Relaxed structures: F-43m GaAs(110) on Pnma SnS(100)

3 cells of GaAs(110) on 4 of SnS(100), with [1-10] along [010]; the film is strained by +4.5% and −0.8% in the plane and −1.2% along its normal. The learned potential PET-MAD placed the film on the substrate, for up to three pairs of terminations. DFT then relaxed up to 6 Å on each side of the interface, with the rest of the substrate held and the rest of the film rigid, and the same atoms of each slab alone.

The interface (36 As, 36 Ga, 32 S and 32 Sn atoms), relaxed in r2SCAN+rVV10:
136
Lattice="3.9622 0 0 0 17.7036 0 0 0 57.6" pbc="T T F"
Sn 2.967 3.968 6.505
Sn 2.967 8.394 6.505
Sn 2.967 12.82 6.505
Sn 2.967 17.246 6.505
S 0.986 2.235 6.869
S 0.986 6.661 6.869
S 0.986 11.087 6.869
S 0.986 15.512 6.869
S 2.965 0.009 9.069
S 2.965 4.435 9.069
S 2.965 8.861 9.069
S 2.965 13.287 9.069
Sn 0.98 1.739 9.418
Sn 0.98 6.165 9.418
Sn 0.98 10.591 9.418
Sn 0.98 15.017 9.418
Sn 2.972 2.769 12.116
Sn 2.972 7.195 12.116
Sn 2.972 11.621 12.116
Sn 2.972 16.047 12.116
S 0.991 0.069 12.462
S 0.991 4.495 12.462
S 0.991 8.921 12.462
S 0.991 13.347 12.462
S 2.972 2.282 14.706
S 2.972 6.708 14.706
S 2.972 11.134 14.706
S 2.972 15.56 14.706
Sn 0.991 0.557 15.052
Sn 0.991 4.982 15.052
Sn 0.991 9.408 15.052
Sn 0.991 13.834 15.052
Sn 2.972 3.869 17.698
Sn 2.972 8.295 17.698
Sn 2.972 12.721 17.698
Sn 2.972 17.147 17.698
S 0.991 2.144 18.044
S 0.991 6.569 18.044
S 0.991 10.995 18.044
S 0.991 15.421 18.044
S 2.972 4.356 20.288
S 2.972 8.782 20.288
S 2.972 13.208 20.288
S 2.972 17.634 20.288
Sn 0.991 1.656 20.634
Sn 0.991 6.082 20.634
Sn 0.991 10.508 20.634
Sn 0.991 14.934 20.634
Sn 2.977 3.058 22.818
Sn 2.974 16.418 22.947
Sn 2.991 7.276 23.342
S 0.992 0.268 23.428
S 0.996 4.588 23.423
Sn 2.989 11.885 23.373
S 1.01 8.991 23.63
S 1.007 13.584 23.836
S 2.999 6.907 25.928
S 2.993 11.171 25.87
Sn 1.012 9.433 26.242
Sn 1.019 5.176 26.337
Sn 1.016 13.588 26.563
S 3 15.398 26.832
Sn 1.032 0.962 26.858
S 3.012 2.651 27.385
As 1.031 11.386 29.09
Ga 3.008 15.948 29.118
As 1.032 5.401 29.156
As 1.028 17.359 29.262
Ga 3.013 3.957 29.36
Ga 3.013 10.175 29.732
As 3.013 14.316 31.035
Ga 1.032 6.838 31.134
Ga 1.032 12.841 31.103
As 3.013 8.291 31.212
Ga 1.03 1.015 31.267
As 3.011 2.446 31.264
As 1.032 11.359 33.113
Ga 3.013 15.726 33.102
Ga 3.013 3.961 33.173
As 1.032 5.422 33.155
Ga 3.013 9.869 33.161
As 1.032 17.19 33.175
Ga 1.031 0.998 35.117
As 3.013 2.469 35.117
Ga 1.031 6.899 35.117
As 3.013 8.37 35.117
Ga 1.031 12.8 35.117
As 3.013 14.271 35.117
Ga 3.012 3.949 37.09
As 1.032 5.42 37.09
Ga 3.012 9.85 37.09
As 1.032 11.321 37.09
Ga 3.012 15.751 37.09
As 1.032 17.222 37.09
Ga 1.031 0.998 39.062
As 3.013 2.469 39.062
Ga 1.031 6.899 39.062
As 3.013 8.37 39.062
Ga 1.031 12.8 39.062
As 3.013 14.271 39.062
Ga 3.012 3.949 41.035
As 1.032 5.42 41.035
Ga 3.012 9.85 41.035
As 1.032 11.321 41.035
Ga 3.012 15.751 41.035
As 1.032 17.222 41.035
Ga 1.031 0.998 43.008
As 3.013 2.469 43.007
Ga 1.031 6.899 43.008
As 3.013 8.37 43.007
Ga 1.031 12.8 43.008
As 3.013 14.271 43.007
Ga 3.012 3.949 44.98
As 1.032 5.42 44.98
Ga 3.012 9.85 44.98
As 1.032 11.321 44.98
Ga 3.012 15.751 44.98
As 1.032 17.222 44.98
Ga 1.034 1.008 46.938
Ga 1.034 6.909 46.938
Ga 1.034 12.81 46.938
As 3.015 2.492 46.964
As 3.015 8.394 46.964
As 3.015 14.295 46.964
As 1.037 5.404 48.913
As 1.037 11.305 48.913
As 1.037 17.206 48.913
Ga 3.019 3.934 49.002
Ga 3.019 9.836 49.002
Ga 3.019 15.737 49.002
Ga 1.032 1.401 50.428
Ga 1.032 7.302 50.428
Ga 1.032 13.203 50.428
As 3.014 2.617 51.099
As 3.014 8.518 51.099
As 3.014 14.419 51.099

The strained slab of F-43m GaAs(110) alone (36 As and 36 Ga atoms), relaxed in r2SCAN+rVV10:
72
Lattice="3.9622 0 0 0 17.7036 0 0 0 35.84" pbc="T T F"
As 1.033 5.563 6.87
As 1.033 11.465 6.87
As 1.033 17.365 6.87
Ga 3.013 4.347 7.541
Ga 3.013 10.249 7.541
Ga 3.013 16.149 7.54
Ga 1.037 0.98 8.967
Ga 1.037 6.881 8.967
Ga 1.037 12.783 8.967
As 3.017 2.45 9.056
As 3.017 8.351 9.056
As 3.017 14.252 9.055
Ga 3.014 3.955 11.031
As 1.033 5.439 11.005
Ga 3.014 9.857 11.031
As 1.033 11.34 11.005
Ga 3.014 15.758 11.031
As 1.033 17.241 11.005
Ga 1.03 0.995 12.989
As 3.012 2.466 12.989
Ga 1.03 6.896 12.989
As 3.012 8.367 12.989
Ga 1.03 12.797 12.989
As 3.012 14.268 12.989
Ga 3.011 3.946 14.962
As 1.031 5.417 14.961
Ga 3.011 9.847 14.962
As 1.031 11.318 14.961
Ga 3.011 15.748 14.962
As 1.031 17.219 14.961
Ga 1.03 0.995 16.934
As 3.012 2.466 16.934
Ga 1.03 6.896 16.934
As 3.012 8.367 16.934
Ga 1.03 12.797 16.934
As 3.012 14.268 16.934
Ga 3.011 3.946 18.907
As 1.031 5.417 18.906
Ga 3.011 9.847 18.907
As 1.031 11.318 18.906
Ga 3.011 15.748 18.907
As 1.031 17.219 18.906
Ga 1.03 0.995 20.879
As 3.012 2.466 20.879
Ga 1.03 6.896 20.879
As 3.012 8.367 20.879
Ga 1.03 12.797 20.879
As 3.012 14.268 20.879
Ga 3.011 3.946 22.852
As 1.031 5.417 22.851
Ga 3.011 9.847 22.852
As 1.031 11.318 22.851
Ga 3.011 15.748 22.852
As 1.031 17.219 22.851
Ga 1.033 1.005 24.809
As 3.014 2.489 24.835
Ga 1.033 6.906 24.809
As 3.014 8.391 24.835
Ga 1.033 12.807 24.809
As 3.014 14.292 24.835
As 1.036 5.401 26.785
As 1.036 11.302 26.785
As 1.036 17.203 26.785
Ga 3.018 3.931 26.874
Ga 3.018 9.833 26.874
Ga 3.018 15.734 26.874
Ga 1.031 1.398 28.3
Ga 1.031 7.299 28.3
Ga 1.031 13.2 28.3
As 3.013 2.614 28.97
As 3.013 8.515 28.97
As 3.013 14.416 28.97
